Relaxed structures from a DFT study of an O vacancy in amorphous In-Ga oxide (In:Ga = 3:1)

They can include metastable forms and reference structures, such as a clean host or a free molecule. Learned potentials proposed many of the starting structures, and made any amorphous part.

A periodic cell (Ga18In54O107), relaxed in HSE06:
179
Lattice="13.2832 0 0 0 13.2832 0 0 0 13.2832" pbc="T T T"
O 13.074 0.414 0.105
In 0.7 2.653 0.108
O 6.95 4.702 0.064
O 7.932 12.393 0.093
In 10.912 2.041 0.151
O 5.116 2.298 0.26
O 3.981 4.806 0.301
O 13.004 5.208 0.293
O 12.913 11.062 0.287
O 5.664 7.504 0.374
O 10.312 11.447 0.36
In 12.23 7.25 0.809
O 5.139 12.656 0.954
Ga 9.343 12.77 1.235
O 2.143 12.923 1.236
In 3.779 1.003 1.345
In 9.527 5.406 1.331
Ga 11.431 10.158 1.332
O 3.041 8.837 1.415
Ga 8.386 8.828 1.539
O 12.247 2.869 1.591
O 7.445 1.485 1.696
In 6.626 3.379 1.653
In 2.958 11.032 1.692
O 10.425 0.85 1.791
O 6.851 9.781 1.811
O 8.461 7.068 1.994
In 0.181 12.551 1.999
O 1.686 3.212 2.053
In 5.141 8.516 2.094
O 12.311 8.715 2.345
In 3.213 4.745 2.357
O 11.28 6.024 2.433
In 6.353 11.681 2.393
In 13.034 4.679 2.462
O 1.419 5.911 2.503
O 9.801 9.566 2.464
O 8.217 4.442 2.723
O 4.969 3.686 2.821
O 11.798 11.448 2.796
O 4.547 10.546 2.937
O 1.295 10.944 2.851
O 8.557 12.302 2.907
O 3.949 6.722 2.974
In 2.088 7.798 2.997
O 3.332 1.104 3.358
In 11.61 1.831 3.354
O 0.013 0.641 3.676
In 7.88 0.933 3.71
In 7.562 6.203 3.72
In 10.808 7.899 3.684
O 6.217 7.896 3.854
O 6.034 13.121 3.857
In 1.608 2.266 3.99
In 10.061 11.205 3.99
In 13.198 10.119 4.071
O 12.842 3.443 4.239
O 9.805 1.894 4.413
O 0.744 8.223 4.424
Ga 4.387 0.211 4.552
Ga 4.647 7.033 4.692
O 8.87 7.747 4.724
O 7.058 2.521 4.831
O 2.979 3.879 4.824
O 3.592 8.682 4.803
In 5.106 3.486 4.891
O 5.739 5.539 4.893
O 11.341 9.638 4.913
Ga 4.47 10.329 4.867
O 6.319 10.399 4.985
Ga 7.425 8.873 5.152
O 11.478 6.784 5.325
In 8.913 3.501 5.371
O 3.744 11.98 5.371
O 8.28 5.391 5.528
O 8.768 10.373 5.539
O 10.965 12.351 5.697
O 0.485 11.301 5.759
O 8.113 0.171 5.886
O 1.549 1.419 5.925
O 4.567 1.536 5.874
In 13.164 0.015 5.967
In 0.058 7.235 6.099
O 3.618 6.633 6.301
O 11.913 1.684 6.375
In 12.404 3.751 6.364
O 0.638 5.255 6.375
In 7.275 11.631 6.384
In 10.044 0.783 6.508
In 9.764 6.635 6.523
O 6.602 7.883 6.568
In 2.607 4.861 6.689
In 10.536 10.252 6.745
In 6.682 1.578 6.85
O 10.453 4.477 6.759
Ga 3.184 8.401 6.808
In 6.572 5.747 6.869
O 4.405 9.883 6.926
Ga 3.029 1.658 6.978
O 5.943 3.704 6.97
O 1.393 8.713 7.058
O 8.766 2.4 7.279
Ga 0.703 10.456 7.366
O 5.853 12.783 7.394
In 3.916 11.873 7.516
O 10.198 8.366 7.667
O 3.161 3.246 7.901
O 8.349 5.957 8.148
O 12.674 6.989 8.125
O 12.316 10.063 8.128
O 13.281 12.766 8.115
In 5.927 8.959 8.229
O 7.326 10.485 8.163
O 3.134 0.384 8.274
O 9.905 11.573 8.254
O 2.087 11.085 8.414
O 12.816 3.876 8.477
In 9.228 4.057 8.556
O 5.49 5.742 8.736
O 3.839 8.187 8.723
Ga 11.674 8.375 8.771
O 6.238 1.704 8.878
Ga 0.139 5.561 8.977
In 5.52 3.59 9.1
O 2.054 5.412 9.052
In 11.65 12.147 9.177
O 10.811 0.887 9.321
Ga 8.542 11.024 9.409
In 1.542 13.1 9.54
O 4.556 11.366 9.619
In 5.913 13.091 9.555
O 6.886 8.11 9.834
In 3.039 9.824 9.791
O 0.881 1.826 9.867
In 12.152 2.433 9.861
In 2.168 3.407 9.858
O 7.427 4.227 9.877
Ga 7.257 6.246 9.853
In 3.906 6.454 9.955
O 7.939 12.69 9.988
O 10.297 3.657 10.295
O 11.505 8.391 10.544
In 9.189 0.891 10.659
O 4.121 3.541 10.678
O 12.943 5.63 10.749
O 9.252 10.287 10.898
O 1.402 9.513 10.96
O 12.216 11.562 11.036
O 8.623 6.287 11.149
O 5.665 6.297 11.268
O 5.327 0.049 11.515
O 4.268 9.236 11.454
O 2.866 6.848 11.663
In 9.815 8.001 11.728
In 8.244 4.087 11.781
In 6.229 8.441 11.818
In 12.802 9.584 11.797
O 7.939 1.97 11.861
In 11.439 4.8 11.934
O 6.585 10.492 11.904
In 4.77 11.396 11.949
O 12.314 2.836 11.993
O 1.842 3.905 11.991
O 10.492 0.424 12.21
In 1.161 5.899 12.201
Ga 8.336 10.805 12.421
In 1.701 12.893 12.395
Ga 3.703 3.24 12.508
In 2.545 8.748 12.607
Ga 11.763 12.361 12.653
O 2.931 11.042 12.862
In 6.579 0.764 13.043
O 2.598 1.694 12.958
Ga 5.451 5.78 13.024
O 10.576 6.403 12.978
O 0.621 7.87 12.991
O 8.391 8.945 12.98
O 11.271 8.946 13.134
O 9.831 3.843 13.201

A periodic cell (Ga18In54O107), relaxed in r2SCAN:
179
Lattice="13.2832 0 0 0 13.2832 0 0 0 13.2832" pbc="T T T"
O 6.925 4.719 0.043
In 0.735 2.577 0.083
O 2.901 10.879 0.072
O 13.081 11.134 0.136
In 10.897 2.046 0.166
O 5.118 2.226 0.319
O 3.997 4.738 0.282
O 12.986 5.194 0.277
O 10.439 11.518 0.33
O 5.645 7.511 0.368
In 12.223 7.243 0.793
O 5.214 12.658 0.972
Ga 9.361 12.779 1.229
In 9.499 5.439 1.324
Ga 11.396 10.149 1.297
In 3.693 0.876 1.382
O 2.975 8.642 1.508
Ga 8.358 8.883 1.506
O 7.589 1.495 1.64
O 12.26 2.825 1.631
In 6.626 3.362 1.631
O 1.904 12.818 1.564
O 10.693 0.674 1.767
O 6.787 9.788 1.756
O 1.714 3.131 2.04
O 8.502 7.142 2.007
In 13.1 12.923 1.956
In 5.069 8.496 2.099
In 2.409 10.752 2.177
In 3.255 4.666 2.319
O 12.302 8.746 2.287
In 13.028 4.669 2.429
O 11.28 6.039 2.425
O 9.796 9.65 2.402
O 1.45 5.811 2.47
In 6.29 11.609 2.542
O 8.162 4.492 2.68
O 11.918 11.421 2.741
O 4.996 3.621 2.854
O 4.416 10.534 2.914
O 8.584 12.323 2.888
O 4.011 6.578 3
In 2.127 7.628 3.128
O 3.338 1.127 3.391
In 11.595 1.98 3.526
O 13.258 0.716 3.747
In 7.92 0.981 3.706
In 7.565 6.218 3.733
In 10.818 7.913 3.685
O 6.206 7.909 3.859
In 0.09 10.099 3.892
O 6.072 13.166 3.883
In 1.637 2.322 4.038
In 10.122 11.25 3.953
O 9.698 2.104 4.18
O 12.915 3.535 4.287
O 0.609 8.09 4.376
Ga 4.409 0.232 4.557
Ga 4.656 7.017 4.714
O 8.864 7.77 4.736
O 3.529 8.598 4.691
O 11.438 9.67 4.825
Ga 4.437 10.255 4.821
O 6.32 10.443 4.847
O 7.061 2.517 4.898
In 5.136 3.5 4.928
O 2.99 3.884 4.908
O 5.76 5.547 4.94
Ga 7.404 8.888 5.167
O 11.427 6.746 5.328
O 3.719 11.967 5.266
In 8.929 3.477 5.486
O 8.798 10.391 5.452
O 8.282 5.387 5.558
O 0.54 11.288 5.651
O 11.02 12.361 5.678
In 13.114 0.004 5.879
O 8.246 0.21 5.882
O 4.573 1.555 5.873
O 1.515 1.444 5.975
In 0.006 7.194 6.111
O 11.781 1.715 6.172
In 7.316 11.679 6.269
In 12.41 3.732 6.427
O 3.652 6.643 6.372
O 0.637 5.245 6.542
In 9.729 6.654 6.546
O 6.565 7.972 6.616
O 4.369 9.832 6.749
In 10.573 10.261 6.655
In 2.64 4.87 6.779
In 10.077 0.651 6.879
In 6.697 1.567 6.893
O 10.466 4.49 6.86
In 6.547 5.813 6.914
Ga 3.18 8.373 6.931
Ga 3.051 1.677 6.957
O 5.954 3.72 7.024
O 1.37 8.659 7.011
Ga 0.733 10.4 7.244
O 5.892 12.807 7.281
O 8.764 2.384 7.385
In 3.948 11.848 7.372
O 10.202 8.424 7.642
O 3.167 3.216 7.968
O 7.459 10.475 8.015
O 13.202 12.883 8.009
O 12.622 6.958 8.142
O 12.345 10.093 8.091
O 9.923 11.688 8.128
O 3.26 0.378 8.222
O 8.327 6.019 8.182
In 5.855 9.176 8.311
O 2.076 11.123 8.276
O 12.908 3.773 8.545
In 9.188 4.101 8.609
Ga 11.674 8.394 8.746
O 5.44 5.766 8.76
O 3.775 8.347 8.802
O 6.215 1.652 8.933
Ga 0.163 5.533 8.955
O 10.766 0.879 9.142
In 5.489 3.567 9.126
O 2.083 5.41 9.093
In 11.681 12.082 9.123
O 4.818 11.105 9.223
Ga 8.569 11.081 9.307
In 1.558 13.118 9.287
In 5.847 12.996 9.553
O 6.861 8.191 9.848
In 12.146 2.361 9.916
In 2.157 3.347 9.904
O 7.389 4.255 9.888
Ga 7.192 6.305 9.873
In 3.867 6.566 9.945
O 7.933 12.723 9.894
O 0.889 1.688 10.009
In 3.02 10.169 9.954
O 10.269 3.587 10.328
O 11.488 8.424 10.516
In 9.137 0.969 10.565
O 4.123 3.413 10.72
O 12.967 5.617 10.737
O 9.296 10.378 10.819
O 2.409 12.186 10.912
O 1.424 9.387 10.963
O 12.363 11.619 10.96
O 8.612 6.305 11.128
O 5.653 6.355 11.257
O 5.317 13.231 11.534
O 4.233 9.418 11.582
In 9.794 8.018 11.698
O 7.923 1.996 11.849
In 8.234 4.112 11.786
O 2.94 6.82 11.761
In 6.18 8.518 11.829
In 12.839 9.542 11.762
In 11.446 4.805 11.931
O 6.539 10.585 11.866
O 10.551 0.507 12.043
O 12.317 2.843 12.008
O 1.854 3.846 12.013
In 1.193 5.869 12.211
Ga 8.295 10.855 12.306
In 4.727 11.451 12.425
Ga 3.732 3.119 12.541
Ga 11.74 12.397 12.526
In 2.553 8.722 12.696
In 1.525 12.411 12.739
O 8.386 9.016 12.934
In 6.598 0.762 13.028
O 2.601 1.56 12.998
Ga 5.41 5.79 12.997
O 10.56 6.429 12.957
O 0.599 7.839 12.973
O 11.28 8.989 13.092
O 9.833 3.851 13.216
O 13.07 0.456 13.259
O 8.039 12.444 13.27

A periodic cell (Ga18In54O107), relaxed in HSE06:
179
Lattice="13.2832 0 0 0 13.2832 0 0 0 13.2832" pbc="T T T"
O 13.075 0.44 0.008
O 6.907 4.691 0.023
In 10.902 2.061 0.144
In 0.736 2.586 0.074
O 2.917 10.863 0.074
O 13.1 11.121 0.113
O 5.123 2.216 0.307
O 3.996 4.736 0.28
O 12.997 5.208 0.276
O 5.641 7.506 0.365
O 10.475 11.54 0.368
In 12.229 7.249 0.791
O 5.214 12.655 0.966
Ga 9.371 12.782 1.237
In 9.522 5.45 1.331
Ga 11.393 10.145 1.314
In 3.701 0.868 1.363
O 2.99 8.628 1.504
Ga 8.371 8.884 1.534
O 1.931 12.796 1.539
O 12.267 2.846 1.596
In 6.618 3.365 1.629
O 7.553 1.503 1.661
O 10.631 0.747 1.755
O 6.8 9.779 1.806
O 8.526 7.143 2.027
In 13.156 12.897 1.972
O 1.702 3.148 2.055
In 5.08 8.483 2.104
In 2.426 10.733 2.177
In 3.254 4.667 2.316
O 12.294 8.738 2.294
In 13.039 4.672 2.426
O 11.295 6.04 2.418
O 9.806 9.659 2.425
O 1.457 5.808 2.494
In 6.274 11.607 2.529
O 8.155 4.513 2.652
O 11.934 11.43 2.741
O 5 3.643 2.856
O 4.425 10.519 2.918
O 8.614 12.338 2.903
O 4.006 6.573 3.011
In 2.136 7.627 3.126
O 3.345 1.111 3.368
In 11.575 1.99 3.453
O 13.228 0.73 3.73
In 7.924 0.979 3.709
In 7.575 6.217 3.735
In 10.827 7.931 3.694
O 6.211 7.887 3.86
In 0.103 10.104 3.9
O 6.082 13.149 3.872
In 1.638 2.312 4.021
In 10.137 11.26 3.97
O 9.719 2.08 4.237
O 12.87 3.524 4.266
O 0.632 8.103 4.376
Ga 4.417 0.227 4.543
Ga 4.657 7.007 4.72
O 8.866 7.771 4.745
O 3.55 8.593 4.696
O 11.444 9.691 4.829
Ga 4.452 10.248 4.83
O 7.064 2.509 4.899
In 5.141 3.499 4.926
O 2.997 3.855 4.913
O 6.329 10.427 4.879
O 5.76 5.541 4.96
Ga 7.403 8.877 5.178
O 11.432 6.78 5.332
O 3.745 11.962 5.269
In 8.917 3.476 5.495
O 8.284 5.384 5.549
O 8.809 10.399 5.464
O 0.53 11.306 5.648
O 11.012 12.379 5.693
In 13.106 0.017 5.882
O 8.236 0.212 5.912
O 1.525 1.421 5.93
O 4.578 1.551 5.855
In 0.016 7.199 6.103
O 11.812 1.717 6.255
In 7.324 11.674 6.282
In 12.393 3.745 6.41
O 3.624 6.636 6.366
O 0.628 5.242 6.481
In 9.73 6.65 6.535
O 6.558 7.958 6.62
In 10.573 10.251 6.663
In 10.078 0.685 6.85
O 10.456 4.5 6.846
In 2.615 4.863 6.751
O 4.363 9.83 6.76
In 6.691 1.564 6.894
Ga 3.047 1.683 6.927
In 6.55 5.802 6.92
Ga 3.173 8.371 6.925
O 5.96 3.711 7.03
O 1.369 8.678 6.987
Ga 0.733 10.418 7.24
O 5.896 12.801 7.284
O 8.766 2.401 7.386
In 3.952 11.85 7.372
O 10.221 8.405 7.63
O 3.127 3.219 7.937
O 7.446 10.473 8.024
O 13.218 12.858 8.013
O 12.662 6.976 8.143
O 12.348 10.087 8.08
O 3.238 0.376 8.183
O 8.323 6.008 8.177
O 9.94 11.647 8.155
In 5.846 9.173 8.297
O 2.083 11.122 8.274
O 12.872 3.809 8.528
In 9.198 4.11 8.609
Ga 11.684 8.392 8.743
O 5.44 5.749 8.767
O 3.765 8.342 8.796
O 6.188 1.645 8.92
Ga 0.154 5.54 8.973
In 5.512 3.566 9.136
O 2.068 5.4 9.093
In 11.689 12.094 9.116
O 10.764 0.886 9.163
O 4.807 11.118 9.227
Ga 8.571 11.066 9.31
In 1.565 13.139 9.278
In 5.858 12.992 9.547
O 6.811 8.182 9.844
In 12.142 2.389 9.893
In 2.17 3.353 9.892
O 7.402 4.256 9.897
Ga 7.189 6.306 9.877
In 3.858 6.564 9.927
In 3.007 10.173 9.945
O 7.936 12.713 9.887
O 0.884 1.719 9.953
O 10.291 3.638 10.317
O 11.467 8.44 10.511
In 9.149 0.921 10.589
O 4.123 3.395 10.709
O 12.956 5.634 10.747
O 9.234 10.351 10.835
O 2.382 12.213 10.912
O 1.416 9.437 10.991
O 12.313 11.612 10.962
O 8.595 6.326 11.138
O 5.629 6.35 11.256
O 5.358 13.2 11.534
O 4.204 9.422 11.563
O 2.914 6.832 11.725
In 9.791 8.02 11.715
O 7.944 1.984 11.843
In 8.239 4.106 11.788
In 6.119 8.497 11.811
In 12.822 9.544 11.754
In 11.454 4.81 11.936
O 12.321 2.845 11.993
O 1.846 3.855 11.995
O 6.506 10.532 11.961
O 10.558 0.508 12.06
In 1.189 5.871 12.199
Ga 8.264 10.828 12.331
In 4.718 11.45 12.426
Ga 3.733 3.124 12.537
Ga 11.749 12.401 12.541
In 2.542 8.718 12.691
In 1.507 12.344 12.737
In 6.609 0.762 13.032
O 2.604 1.607 13.026
Ga 5.414 5.782 12.995
O 10.57 6.431 12.956
O 0.601 7.833 12.968
O 8.428 9.025 12.977
O 11.294 8.993 13.101
O 9.836 3.866 13.209
O 8.052 12.437 13.274
